Relaxed crystal structures

Zr5TaN6 (C2/m), relaxed in r2SCAN:
{"group": "C2/m", "cell": {"a": 5.569, "b": 9.656, "c": 5.575, "beta": 109.5}, "sites": [["Zr", "2a", 0, 0, 0], ["Zr", "4g", 0, 0.3333, 0], ["Zr", "4h", 0, 0.1659, 0.5], ["Ta", "2d", 0, 0.5, 0.5], ["N", "4i", 0.2548, 0, 0.7477], ["N", "8j", 0.2453, 0.3358, 0.7444]]}

Li3Ba2TaN4 (C2/c), relaxed in r2SCANh:
{"group": "C2/c", "cell": {"a": 11.237, "b": 5.652, "c": 11.038, "beta": 118.77}, "sites": [["Li", "4e", 0, 0.1132, 0.25], ["Li", "8f", 0.1792, 0.2111, 0.5454], ["Ba", "8f", 0.1512, 0.2785, 0.1108], ["Ta", "4e", 0, 0.6341, 0.25], ["N", "8f", 0.078, 0.1636, 0.663], ["N", "8f", 0.1371, 0.4274, 0.3868]]}

Ca2TaN3 (C2/c), relaxed in r2SCAN:
{"group": "C2/c", "cell": {"a": 5.901, "b": 10.662, "c": 12.056, "beta": 93.83}, "sites": [["Ca", "8f", 0.2161, 0.1188, 0.4231], ["Ca", "8f", 0.2389, 0.2032, 0.8657], ["Ta", "8f", 0.2304, 0.4972, 0.3379], ["N", "4e", 0, 0.6006, 0.25], ["N", "4e", 0, 0.9822, 0.25], ["N", "8f", 0.142, 0.3347, 0.3845], ["N", "8f", 0.1919, 0.097, 0.0364]]}
